Relaxed structures from a DFT study of these cases:
- tricarbonyl(cycloheptatriene)molybdenum adsorbed on a full inhibitor layer of butanal (bound by butanal → C4H7O* + ½ H2; 5.9 per nm²) on bare Mo(110)
- the reaction [C4H7O]* + Mo(cht)(CO)3 → [C4H7O]Mo(cht)(CO)2* + CO (Mo(cht)(CO)3 = tricarbonyl(cycloheptatriene)molybdenum) at a full inhibitor layer of butanal (bound by butanal → C4H7O* + ½ H2; 5.9 per nm²) on bare Mo(110)
- the reaction Mo(cht)(CO)3 → Mo(cht)(CO)2* + CO* (Mo(cht)(CO)3 = tricarbonyl(cycloheptatriene)molybdenum) at a full inhibitor layer of butanal (bound by butanal → C4H7O* + ½ H2; 5.9 per nm²) on bare Mo(110)
- tricarbonyl(cycloheptatriene)molybdenum adsorbed on a full inhibitor layer of butanal (bound by butanal → C4H7O* + ½ H2; 5.9 per nm²), less one molecule per cell, on bare Mo(110)
- the reaction [C4H7O]* + Mo(cht)(CO)3 → [C4H7O]Mo(cht)(CO)2* + CO (Mo(cht)(CO)3 = tricarbonyl(cycloheptatriene)molybdenum) at a full inhibitor layer of butanal (bound by butanal → C4H7O* + ½ H2; 5.9 per nm²), less one molecule per cell, on bare Mo(110)

They can include metastable forms and reference structures, such as a clean host or a free molecule. Learned potentials proposed many of the starting structures, and made any amorphous part.

A slab (C42H64Mo89O11), relaxed in r2SCAN+rVV10 with the first 44 atoms held:
206
Lattice="12.9631 0 0 -6.1003 11.8623 0 0 0 32.5" pbc="T T F"
Mo 6.482 0 6
Mo 9.15 0.539 6
Mo 11.819 1.078 6
Mo 1.525 1.618 6
Mo 4.194 2.157 6
Mo 6.863 2.696 6
Mo 9.532 3.235 6
Mo -0.762 3.774 6
Mo 1.906 4.314 6
Mo 4.575 4.853 6
Mo 7.244 5.392 6
Mo -3.05 5.931 6
Mo -0.381 6.47 6
Mo 2.288 7.01 6
Mo 4.957 7.549 6
Mo 7.625 8.088 6
Mo -2.669 8.627 6
Mo 0 9.166 6
Mo 2.669 9.706 6
Mo 5.338 10.245 6
Mo -4.957 10.784 6
Mo -2.288 11.323 6
Mo 0 0 8.223
Mo 2.669 0.539 8.223
Mo 5.338 1.078 8.223
Mo 8.007 1.618 8.223
Mo 10.676 2.157 8.223
Mo 0.381 2.696 8.223
Mo 3.05 3.235 8.223
Mo 5.719 3.774 8.223
Mo 8.388 4.314 8.223
Mo -1.906 4.853 8.223
Mo 0.763 5.392 8.223
Mo 3.431 5.931 8.223
Mo 6.1 6.47 8.223
Mo 8.769 7.01 8.223
Mo -1.525 7.549 8.223
Mo 1.144 8.088 8.223
Mo 3.813 8.627 8.223
Mo 6.482 9.166 8.223
Mo -3.813 9.706 8.223
Mo -1.144 10.245 8.223
Mo 1.525 10.784 8.223
Mo 4.194 11.323 8.223
Mo 1.548 1.586 10.436
Mo 4.187 2.169 10.402
Mo 9.564 3.219 10.429
Mo -0.766 3.757 10.439
Mo 1.869 4.28 10.444
Mo 9.89 5.942 10.407
Mo -0.394 6.496 10.441
Mo 0.02 9.193 10.423
Mo 5.317 10.248 10.436
Mo -4.96 10.78 10.43
Mo -2.288 11.326 10.41
Mo 9.128 0.534 10.516
Mo 11.815 1.063 10.508
Mo 6.882 2.702 10.482
Mo 4.587 4.862 10.488
Mo 7.245 5.415 10.468
Mo 2.299 7.006 10.461
Mo 4.961 7.537 10.466
Mo 7.61 8.107 10.451
Mo -2.677 8.63 10.477
Mo 2.674 9.71 10.464
Mo 0.365 11.85 10.456
Mo -1.434 7.573 12.536
Mo 2.622 0.481 12.6
Mo 5.275 1.129 12.57
Mo 7.937 1.705 12.613
Mo 5.681 3.837 12.647
Mo 8.403 4.257 12.595
Mo -1.959 4.903 12.593
Mo 0.74 5.366 12.623
Mo 3.269 5.824 12.649
Mo 3.823 8.584 12.603
Mo 6.471 9.121 12.589
Mo -3.759 9.729 12.632
Mo 10.703 2.204 12.681
Mo 0.516 2.533 12.7
Mo 3.171 3.276 12.652
Mo 6.254 6.493 12.721
Mo 8.833 6.956 12.727
Mo 1.145 8.082 12.732
Mo -1.213 10.239 12.661
Mo 1.571 10.723 12.706
Mo 6.792 11.856 12.698
Mo 4.166 11.372 12.811
C -0.396 3.978 13.903
O 6.736 0.359 14.014
O -2.419 6.469 14.08
O 4.847 2.674 14.237
O -1.694 3.654 14.23
O 3.803 7.107 14.151
O 6.269 5.035 14.302
O -4.036 8.512 14.265
O 10.46 0.897 14.359
C 2.135 2.312 14.415
O 2.789 10.789 14.439
C -0.661 11.726 14.392
C 2.791 7.984 14.53
C 7.681 9.054 14.544
C 11.553 0.087 14.621
O 2.688 1.182 14.585
C 7.59 4.738 14.631
H 7.08 7.098 14.649
C 6.592 8.095 14.649
H 7.251 2.624 14.8
C 8.04 3.379 14.762
C -0.864 10.367 14.825
C -0.159 0.754 14.886
Mo 1.508 4.072 14.939
C 1.474 7.539 14.937
H 4.876 0.596 14.956
H -0.368 1.811 15.037
H 1.452 6.435 14.979
H 0.036 9.791 14.963
H 3.203 8.801 15.117
H 5.221 11.087 15.239
H 8.056 5.466 15.297
H 7.732 9.854 15.273
C -2.019 6.502 15.388
H -0.957 6.3 15.483
C 5.062 2.827 15.586
H -2.787 10.803 15.619
H 9.608 2.234 15.687
H -4.566 11.493 15.703
H 5.719 3.652 15.817
C 3.155 4.826 15.83
H 4.895 7.485 15.814
H -2.303 9.142 15.825
C 2.83 11.046 15.764
C 9.055 3.152 15.865
H 9.778 3.968 15.878
C 5.729 8.168 15.9
C -1.936 10.166 15.877
C 0.705 0.243 16.048
H 5.302 9.17 16.005
H -0.997 4.348 16.175
H 0.934 9.233 16.16
H 3.801 10.83 16.205
H 0.872 11.68 16.196
H 9.114 6.993 16.27
C 1.017 8.154 16.253
H 3.809 1.327 16.37
O 3.978 5.421 16.383
C -2.801 6.763 16.432
H 1.175 1.121 16.497
H 0.013 7.806 16.502
C 4.535 2.099 16.579
C 1.849 11.436 16.585
H 0.775 5.732 16.76
C -0.274 3.932 16.858
H 6.569 10.337 16.852
H 6.797 6.721 17.095
C 6.814 11.355 17.141
H 7.534 2.347 17.174
H 11.203 2.466 17.236
C 8.347 3.073 17.211
C 0.828 4.722 17.168
C 6.512 7.777 17.154
H 7.424 8.366 17.284
H 2.823 8.634 17.348
C -1.49 10.48 17.307
H 2.417 6.937 17.431
C 1.988 7.933 17.419
H -1.061 11.479 17.386
H 5.884 11.852 17.401
H 7.929 4.042 17.488
C -0.791 2.806 17.587
H -0.741 9.768 17.66
C -2.293 6.829 17.836
H 5.968 4.167 17.904
H -1.215 6.638 17.851
C 4.929 2.249 18.026
H 9.034 2.771 18.006
H -2.344 10.431 17.989
H -5.534 11.294 18.043
H 5.898 7.898 18.05
C 1.989 11.479 18.078
H 10.083 0.424 18.232
H 5.793 1.599 18.218
H -2.433 7.85 18.212
H 7.594 0.52 18.449
H 2.486 5.255 18.409
H 1.491 8.106 18.377
H 3.935 10.527 18.369
C 5.252 3.649 18.537
C 1.553 4.698 18.495
H 10.169 4.821 18.482
H 1.411 10.65 18.51
H 4.124 1.823 18.631
H 4.363 4.273 18.575
C 3.406 11.448 18.628
C -0.271 2.16 18.658
C -2.995 5.852 18.777
H 8.886 6.003 18.763
H 12.091 1.364 19.083
C 1.852 3.377 19.134
C 1.032 2.322 19.243
H 0.937 5.287 19.197
H 5.678 3.594 19.542
H 2.804 3.32 19.649
H 3.397 11.526 19.716
H -2.65 5.985 19.804
H 1.375 1.491 19.855

A slab (C42H64Mo89O11), relaxed in r2SCAN+rVV10 with the first 44 atoms held:
206
Lattice="12.9631 0 0 -6.1003 11.8623 0 0 0 32.5" pbc="T T F"
Mo 6.482 0 6
Mo 9.15 0.539 6
Mo 11.819 1.078 6
Mo 1.525 1.618 6
Mo 4.194 2.157 6
Mo 6.863 2.696 6
Mo 9.532 3.235 6
Mo -0.762 3.774 6
Mo 1.906 4.314 6
Mo 4.575 4.853 6
Mo 7.244 5.392 6
Mo -3.05 5.931 6
Mo -0.381 6.47 6
Mo 2.288 7.01 6
Mo 4.957 7.549 6
Mo 7.625 8.088 6
Mo -2.669 8.627 6
Mo 0 9.166 6
Mo 2.669 9.706 6
Mo 5.338 10.245 6
Mo -4.957 10.784 6
Mo -2.288 11.323 6
Mo 0 0 8.223
Mo 2.669 0.539 8.223
Mo 5.338 1.078 8.223
Mo 8.007 1.618 8.223
Mo 10.676 2.157 8.223
Mo 0.381 2.696 8.223
Mo 3.05 3.235 8.223
Mo 5.719 3.774 8.223
Mo 8.388 4.314 8.223
Mo -1.906 4.853 8.223
Mo 0.763 5.392 8.223
Mo 3.431 5.931 8.223
Mo 6.1 6.47 8.223
Mo 8.769 7.01 8.223
Mo -1.525 7.549 8.223
Mo 1.144 8.088 8.223
Mo 3.813 8.627 8.223
Mo 6.482 9.166 8.223
Mo -3.813 9.706 8.223
Mo -1.144 10.245 8.223
Mo 1.525 10.784 8.223
Mo 4.194 11.323 8.223
Mo 1.516 1.563 10.443
Mo 4.176 2.157 10.425
Mo 9.558 3.263 10.409
Mo -0.716 3.765 10.427
Mo -3.034 5.921 10.447
Mo 2.284 7.026 10.436
Mo 7.625 8.119 10.399
Mo 5.31 10.249 10.441
Mo -4.958 10.755 10.426
Mo 9.114 0.533 10.483
Mo 11.818 1.056 10.457
Mo 6.88 2.715 10.514
Mo 1.899 4.283 10.456
Mo 4.593 4.847 10.48
Mo 7.253 5.409 10.513
Mo -0.363 6.451 10.483
Mo 4.96 7.546 10.462
Mo -2.644 8.616 10.463
Mo -0.022 9.173 10.457
Mo 2.659 9.727 10.464
Mo -2.301 11.308 10.482
Mo 0.366 11.857 10.452
Mo 10.661 2.161 12.471
Mo 3.451 5.895 12.543
Mo 2.671 0.54 12.591
Mo 5.288 1.084 12.645
Mo 7.969 1.796 12.621
Mo 2.959 3.124 12.556
Mo 0.806 5.404 12.641
Mo 8.791 7.055 12.563
Mo 3.795 8.607 12.647
Mo 6.451 9.14 12.565
Mo 12.902 0.066 12.678
Mo 0.374 2.663 12.736
Mo 5.558 3.826 12.706
Mo -1.838 4.812 12.687
Mo 6.297 6.513 12.668
Mo -1.521 7.525 12.711
Mo 1.146 8.018 12.662
Mo -3.86 9.684 12.719
Mo -1.194 10.179 12.667
Mo 1.495 10.712 12.67
Mo 4.187 11.369 12.74
Mo 8.526 4.292 12.826
O 7.029 0.495 13.988
O 3.798 4.282 14.08
C -2.895 6.323 14.143
O 10.303 1.043 14.236
O -0.194 4.296 14.176
O 3.895 7.173 14.178
O 6.111 5.196 14.28
O 2.924 10.595 14.282
O 9.962 4.961 14.367
C 11.483 0.363 14.511
C 1.499 6.797 14.54
C 2.64 7.714 14.465
C -0.27 1.202 14.64
H 6.624 2.883 14.63
C 7.387 4.789 14.625
H 1.867 5.755 14.63
C 7.352 9.79 14.566
H -0.819 10.614 14.629
C -1.243 11.672 14.577
C 5.882 0.782 14.702
H -0.683 2.223 14.7
C 7.606 3.361 14.739
O -4.235 9.617 14.706
C 6.419 8.715 14.809
H 3.037 0.834 14.985
H 6.917 7.759 14.968
H 7.079 10.731 15.021
H 7.888 5.476 15.289
H 2.684 8.465 15.251
H 4.385 9.233 15.335
H 5.258 11.465 15.276
C 3.855 4.449 15.44
Mo -3.187 7.951 15.395
C 3.651 0.039 15.457
H 6.003 1.455 15.54
C 0.052 4.193 15.522
H -3.062 11.008 15.468
H -0.337 6.65 15.622
H 0.398 8.217 15.636
C 2.81 10.924 15.595
H 4.295 5.392 15.723
C 0.617 7.156 15.71
H 1.288 0.177 15.78
H 8.457 1.715 15.822
H 1.115 4.172 15.753
C 5.322 9.015 15.828
C 0.572 0.985 15.902
H 2.979 2.64 15.914
C 8.349 2.797 15.937
H 0.874 10.218 15.864
H 1.168 1.888 16.042
H 9.367 3.189 15.97
H 3.679 11.401 16.027
H -1.924 4.089 16.13
C -1.797 8.993 16.236
C 3.405 3.553 16.314
C 1.737 10.666 16.339
H 5 6.966 16.438
H 5.582 9.937 16.359
C -0.891 4.066 16.452
H 9.311 5.386 16.559
H 7.351 6.903 16.614
C 3.937 0.448 16.901
C 9.418 6.389 16.947
C 5.075 7.953 16.888
O -0.956 9.505 16.866
H 4.572 1.329 16.965
H -1.464 6.223 17.026
C 1.302 6.877 17.043
C 8.306 7.262 16.973
H 7.655 9.257 16.997
H 1.596 5.829 17.129
H 2.206 7.481 17.142
C -0.246 0.725 17.168
H 11.849 1.385 17.218
H 6.589 2.723 17.22
C 7.614 3.108 17.243
H 6.25 11.56 17.214
C -2.273 6.874 17.33
C 8.466 8.622 17.34
H 2.999 0.68 17.415
H 7.546 4.185 17.415
H 4.134 8.163 17.403
H -1.68 11.496 17.437
H 5.854 7.928 17.65
C 3.43 3.715 17.803
C 1.623 10.99 17.793
C -0.609 3.956 17.928
H 0.658 7.121 17.887
H 0.81 11.716 17.929
H 9.335 0.578 17.961
H 5.244 4.891 17.97
H 3.768 5.851 18.046
H 0.36 0.885 18.063
H 8.118 2.663 18.104
H 0.177 3.216 18.108
H 3.828 2.796 18.245
H 2.395 3.768 18.17
H -0.208 4.905 18.304
C 4.215 4.902 18.338
H 1.28 10.093 18.323
H 10.682 2.65 18.422
H 3.709 10.791 18.368
C 2.896 11.519 18.441
C -3.805 9.19 18.486
H 10.337 4.364 18.609
C -1.853 3.604 18.736
C -1.967 7.511 18.673
H -0.906 7.775 18.714
H -4.223 10.13 18.838
C -2.734 8.703 19.118
H 4.249 4.874 19.428
H -2.082 6.7 19.41
H 2.732 11.735 19.497
H -1.626 3.533 19.801
C 7.306 6.54 19.912
O 8.137 5.78 19.965
H -2.331 9.245 19.967

A slab (C41H64Mo89O10), relaxed in r2SCAN+rVV10 with the first 44 atoms held:
204
Lattice="12.9631 0 0 -6.1003 11.8623 0 0 0 32.5" pbc="T T F"
Mo 6.482 0 6
Mo 9.15 0.539 6
Mo 11.819 1.078 6
Mo 1.525 1.618 6
Mo 4.194 2.157 6
Mo 6.863 2.696 6
Mo 9.532 3.235 6
Mo -0.762 3.774 6
Mo 1.906 4.314 6
Mo 4.575 4.853 6
Mo 7.244 5.392 6
Mo -3.05 5.931 6
Mo -0.381 6.47 6
Mo 2.288 7.01 6
Mo 4.957 7.549 6
Mo 7.625 8.088 6
Mo -2.669 8.627 6
Mo 0 9.166 6
Mo 2.669 9.706 6
Mo 5.338 10.245 6
Mo -4.957 10.784 6
Mo -2.288 11.323 6
Mo 0 0 8.223
Mo 2.669 0.539 8.223
Mo 5.338 1.078 8.223
Mo 8.007 1.618 8.223
Mo 10.676 2.157 8.223
Mo 0.381 2.696 8.223
Mo 3.05 3.235 8.223
Mo 5.719 3.774 8.223
Mo 8.388 4.314 8.223
Mo -1.906 4.853 8.223
Mo 0.763 5.392 8.223
Mo 3.431 5.931 8.223
Mo 6.1 6.47 8.223
Mo 8.769 7.01 8.223
Mo -1.525 7.549 8.223
Mo 1.144 8.088 8.223
Mo 3.813 8.627 8.223
Mo 6.482 9.166 8.223
Mo -3.813 9.706 8.223
Mo -1.144 10.245 8.223
Mo 1.525 10.784 8.223
Mo 4.194 11.323 8.223
Mo 1.515 1.563 10.443
Mo 4.176 2.158 10.424
Mo 9.558 3.263 10.409
Mo -0.716 3.765 10.427
Mo -3.035 5.921 10.447
Mo 2.283 7.027 10.435
Mo 7.625 8.118 10.4
Mo 5.311 10.25 10.44
Mo -4.958 10.755 10.427
Mo 9.113 0.533 10.482
Mo 11.818 1.056 10.457
Mo 6.881 2.715 10.514
Mo 1.898 4.282 10.456
Mo 4.593 4.848 10.479
Mo 7.253 5.409 10.514
Mo -0.364 6.451 10.484
Mo 4.961 7.547 10.462
Mo -2.645 8.616 10.464
Mo -0.023 9.173 10.457
Mo 2.659 9.727 10.463
Mo -2.301 11.309 10.482
Mo 0.366 11.856 10.452
Mo 10.661 2.162 12.47
Mo 3.45 5.895 12.54
Mo 2.671 0.54 12.592
Mo 5.289 1.084 12.644
Mo 7.97 1.795 12.62
Mo 2.959 3.124 12.555
Mo 0.805 5.403 12.64
Mo 8.79 7.054 12.565
Mo 3.795 8.607 12.645
Mo 6.451 9.14 12.566
Mo 12.902 0.064 12.678
Mo 0.374 2.662 12.735
Mo 5.558 3.825 12.705
Mo -1.839 4.812 12.688
Mo 6.297 6.512 12.669
Mo -1.523 7.524 12.714
Mo 1.145 8.017 12.663
Mo -3.858 9.684 12.722
Mo -1.196 10.178 12.668
Mo 1.497 10.711 12.668
Mo 4.186 11.369 12.737
Mo 8.526 4.292 12.827
O 7.031 0.494 13.988
O 3.796 4.282 14.078
C -2.898 6.32 14.147
O 10.303 1.042 14.234
O -0.195 4.296 14.175
O 3.894 7.172 14.176
O 6.111 5.194 14.281
O 2.926 10.592 14.279
O 9.962 4.957 14.369
C 11.483 0.362 14.508
C 1.499 6.795 14.538
C 2.64 7.712 14.464
C -0.27 1.202 14.639
H 6.624 2.88 14.63
C 7.386 4.787 14.627
H 1.868 5.753 14.63
C 7.351 9.791 14.566
H -0.819 10.614 14.629
C -1.242 11.671 14.575
C 5.883 0.781 14.701
H -0.684 2.221 14.7
C 7.606 3.359 14.739
O -4.236 9.617 14.709
C 6.42 8.713 14.807
H 3.038 0.836 14.98
H 6.922 7.76 14.976
H 7.076 10.73 15.023
H 7.887 5.474 15.292
H 2.684 8.462 15.251
H 4.385 9.234 15.323
H 5.258 11.463 15.272
C 3.851 4.45 15.437
Mo -3.195 7.947 15.399
C 3.65 0.041 15.453
H 6.004 1.454 15.538
C 0.053 4.191 15.52
H -3.064 11.01 15.463
H -0.338 6.649 15.618
H 0.4 8.215 15.637
C 2.812 10.922 15.592
H 1.117 4.164 15.749
H 4.288 5.395 15.719
C 0.617 7.153 15.708
H 1.288 0.176 15.78
H 8.46 1.71 15.814
C 5.32 9.015 15.821
C 0.571 0.983 15.901
H 2.982 2.638 15.914
C 8.352 2.791 15.934
H 0.877 10.214 15.864
H 1.167 1.887 16.043
H 9.369 3.183 15.966
H 3.682 11.398 16.023
H -1.922 4.094 16.135
C -1.8 8.989 16.227
C 3.406 3.553 16.312
C 1.741 10.662 16.337
H 4.993 6.967 16.43
H 5.579 9.937 16.353
C -0.888 4.067 16.453
H 9.315 5.381 16.571
H 7.351 6.89 16.635
C 3.933 0.45 16.898
C 5.066 7.955 16.88
O -0.959 9.507 16.851
H 4.575 1.326 16.964
H -1.461 6.224 17.025
C 9.42 6.384 16.962
C 1.3 6.869 17.041
C 8.305 7.253 16.991
H 7.65 9.247 17.006
H 1.6 5.822 17.12
H 2.2 7.477 17.145
C -0.248 0.722 17.165
H 11.849 1.383 17.216
H 6.592 2.719 17.217
C 7.619 3.096 17.243
H 6.246 11.558 17.209
C -2.27 6.876 17.331
C 8.464 8.615 17.349
H 2.995 0.69 17.407
H 7.56 4.171 17.428
H 4.123 8.165 17.391
H -1.693 11.495 17.436
H 5.844 7.93 17.643
C 3.43 3.72 17.801
C 1.631 10.987 17.791
C -0.599 3.951 17.927
H 0.654 7.104 17.886
H 0.82 11.716 17.929
H 9.346 0.572 17.956
H 5.236 4.91 17.969
H 3.751 5.859 18.021
H 0.357 0.879 18.062
H 8.121 2.636 18.098
H 0.19 3.213 18.1
H 3.835 2.807 18.247
H 2.394 3.768 18.167
H -0.201 4.899 18.306
C 4.204 4.918 18.329
H 1.287 10.091 18.323
H 10.695 2.64 18.418
H 3.718 10.783 18.359
C 2.906 11.512 18.436
C -3.802 9.19 18.488
H 10.352 4.353 18.624
C -1.838 3.59 18.74
C -1.953 7.522 18.667
H -0.895 7.798 18.69
H -4.222 10.13 18.84
C -2.724 8.711 19.114
H 4.227 4.902 19.42
H -2.047 6.715 19.411
H 2.747 11.728 19.493
H -1.601 3.507 19.802
H -2.319 9.256 19.96
